Relaxed structures: I4/mmm ZrH2(101) on I41/amd BaCu2O2(100)

6 cells of ZrH2(101) on 1 of BaCu2O2(100), with [10-1] along [010]; the film is strained by +0.5% and −4.7% in the plane and +2.2% along its normal. The learned potential PET-MAD placed the film on the substrate, for up to three pairs of terminations. DFT then relaxed up to 6 Å on each side of the interface, with the rest of the substrate held and the rest of the film rigid, and the same atoms of each slab alone.

The interface (14 Ba, 28 Cu, 48 H, 28 O and 24 Zr atoms), relaxed in r2SCAN+rVV10:
142
Lattice="5.6927 0 0 0 10.027 0 0 0 43.2" pbc="T T F"
Cu 0.001 0.517 6.542
Ba 2.846 2.363 6.91
O 5.691 2.365 6.923
Ba 0.003 5.028 6.925
Cu 1.424 8.655 6.94
Cu 4.264 8.655 6.943
O 2.842 4.833 7.084
O 5.691 7.541 7.083
O 2.844 9.768 7.12
Cu 2.846 6.012 8.443
Cu 5.692 1.603 8.661
O 5.69 0.151 9.842
O 2.845 2.545 9.764
Cu 1.413 3.698 9.761
Cu 4.274 3.699 9.76
O 5.691 4.87 9.774
O 2.847 7.3 9.767
Ba 0 7.489 9.81
Ba 2.847 9.96 9.822
Cu 0 1.253 11.264
Cu 2.846 6.267 11.264
O 0 2.403 12.688
Ba 2.846 2.507 12.688
Ba 0 5.013 12.688
O 2.846 5.117 12.688
O 0 7.624 12.688
Cu 1.423 8.774 12.688
Cu 4.269 8.774 12.688
O 2.846 9.923 12.688
Cu 0 1.253 14.111
Cu 2.846 6.267 14.111
Ba 2.846 0 15.534
O 0 0.104 15.534
O 2.846 2.61 15.534
Cu 1.423 3.76 15.534
Cu 4.269 3.76 15.534
O 0 4.91 15.534
O 2.846 7.417 15.534
Ba 0 7.52 15.534
Cu 0 1.253 16.957
Cu 2.846 6.267 16.957
O 0 2.403 18.38
Ba 2.846 2.507 18.38
Ba 0 5.013 18.38
O 2.846 5.117 18.38
O 0 7.624 18.38
Cu 1.423 8.774 18.38
Cu 4.269 8.774 18.38
O 2.846 9.923 18.38
Cu 5.689 1.176 19.723
Cu 2.844 6.127 19.919
O 5.681 0.017 21.134
O 0.017 4.894 21.137
O 2.869 2.59 21.227
Cu 1.44 3.737 21.195
Cu 4.281 3.752 21.173
Ba 5.671 7.504 21.197
Ba 2.834 9.924 21.222
O 2.846 7.259 21.372
Cu 0.048 1.329 22.388
Cu 2.783 6.474 23.026
O 0.073 2.639 23.622
O 2.64 9.845 23.85
Ba 3.031 2.405 23.942
Ba 5.686 5.199 23.924
Cu 3.998 8.748 24.411
Cu 1.237 8.813 24.421
O 2.67 5.493 24.573
O 5.483 7.651 24.664
Cu 0.374 2.281 25.413
H 4.67 5.614 26.278
H 1.733 7.465 26.304
H 1.542 3.945 26.393
H 4.429 9.222 26.393
H 1.614 0.725 26.541
H 4.384 2.357 26.537
Zr 2.634 5.66 26.631
Zr 5.468 7.462 26.841
Zr 2.572 9.069 27.191
Zr 5.396 0.701 27.35
Zr 5.397 4.074 27.328
Zr 2.505 2.379 27.382
H 3.541 7.316 27.714
H 0.732 5.789 27.803
H 3.435 4.138 27.942
H 0.649 9.021 27.937
H 3.465 0.71 28.042
H 0.596 2.384 28.127
H 2.522 5.758 29.237
H 5.384 7.409 29.19
H 2.507 9.06 29.263
H 5.327 0.718 29.389
H 2.47 2.41 29.4
H 5.328 4.101 29.353
Zr 0.623 5.779 29.996
Zr 3.479 7.397 29.971
Zr 3.4 0.708 30.114
Zr 0.541 2.411 30.14
Zr 3.398 4.127 30.069
Zr 0.595 9.042 30.052
H 1.471 0.717 30.846
H 4.303 2.418 30.845
H 1.48 4.1 30.835
H 4.378 5.764 30.805
H 1.55 7.411 30.799
H 4.354 9.063 30.821
H 3.304 0.746 32.199
H 0.458 2.417 32.199
H 3.304 4.088 32.199
H 0.458 5.76 32.199
H 3.304 7.431 32.199
H 0.458 9.102 32.199
Zr 1.373 0.746 32.93
Zr 4.219 2.417 32.93
Zr 1.373 4.088 32.93
Zr 4.219 5.759 32.93
Zr 1.373 7.43 32.93
Zr 4.219 9.101 32.93
H 5.121 0.746 33.744
H 2.275 2.417 33.744
H 5.121 4.088 33.744
H 2.275 5.759 33.744
H 5.121 7.43 33.744
H 2.275 9.101 33.744
H 1.172 0.742 35.085
H 4.018 2.413 35.085
H 1.172 4.084 35.085
H 4.018 5.755 35.085
H 1.172 7.426 35.085
H 4.018 9.098 35.085
Zr 4.935 0.74 35.797
Zr 2.088 2.411 35.797
Zr 4.935 4.082 35.797
Zr 2.088 5.753 35.797
Zr 4.935 7.424 35.797
Zr 2.088 9.095 35.797
H 3.024 0.743 36.696
H 0.178 2.414 36.696
H 3.024 4.085 36.696
H 0.178 5.757 36.696
H 3.024 7.428 36.696
H 0.178 9.099 36.696

The strained slab of I4/mmm ZrH2(101) alone (48 H and 24 Zr atoms), relaxed in r2SCAN+rVV10:
72
Lattice="5.6927 0 0 0 10.027 0 0 0 24" pbc="T T F"
H 1.781 0.726 6.775
H 4.627 2.397 6.775
H 1.781 4.069 6.775
H 4.627 5.74 6.775
H 1.781 7.411 6.775
H 4.627 9.082 6.776
Zr 5.566 0.726 7.669
Zr 2.72 2.397 7.669
Zr 5.567 4.069 7.669
Zr 2.72 5.74 7.669
Zr 5.567 7.411 7.669
Zr 2.72 9.082 7.669
H 3.638 0.728 8.398
H 0.792 2.399 8.398
H 3.638 4.07 8.398
H 0.792 5.741 8.398
H 3.638 7.412 8.398
H 0.792 9.083 8.398
H 5.447 0.734 9.724
H 2.601 2.405 9.724
H 5.447 4.076 9.724
H 2.601 5.747 9.724
H 5.447 7.418 9.724
H 2.6 9.089 9.724
Zr 3.512 0.735 10.542
Zr 0.666 2.407 10.542
Zr 3.512 4.078 10.542
Zr 0.665 5.749 10.542
Zr 3.511 7.42 10.542
Zr 0.665 9.091 10.542
H 1.576 0.736 11.305
H 4.423 2.408 11.305
H 1.576 4.079 11.305
H 4.422 5.75 11.305
H 1.576 7.421 11.305
H 4.422 9.092 11.305
H 3.34 0.743 12.676
H 0.494 2.414 12.676
H 3.34 4.085 12.676
H 0.494 5.757 12.676
H 3.34 7.428 12.676
H 0.494 9.099 12.676
Zr 1.409 0.743 13.407
Zr 4.255 2.414 13.407
Zr 1.409 4.085 13.407
Zr 4.255 5.756 13.407
Zr 1.409 7.427 13.407
Zr 4.255 9.099 13.407
H 5.158 0.743 14.221
H 2.311 2.414 14.221
H 5.158 4.085 14.221
H 2.311 5.756 14.221
H 5.158 7.427 14.221
H 2.311 9.098 14.221
H 1.208 0.739 15.562
H 4.054 2.41 15.562
H 1.208 4.081 15.562
H 4.054 5.752 15.562
H 1.208 7.423 15.562
H 4.054 9.095 15.562
Zr 4.971 0.737 16.274
Zr 2.125 2.408 16.274
Zr 4.971 4.079 16.274
Zr 2.125 5.75 16.274
Zr 4.971 7.422 16.274
Zr 2.125 9.093 16.274
H 3.061 0.74 17.173
H 0.214 2.411 17.173
H 3.061 4.082 17.173
H 0.214 5.754 17.173
H 3.061 7.425 17.173
H 0.214 9.096 17.173
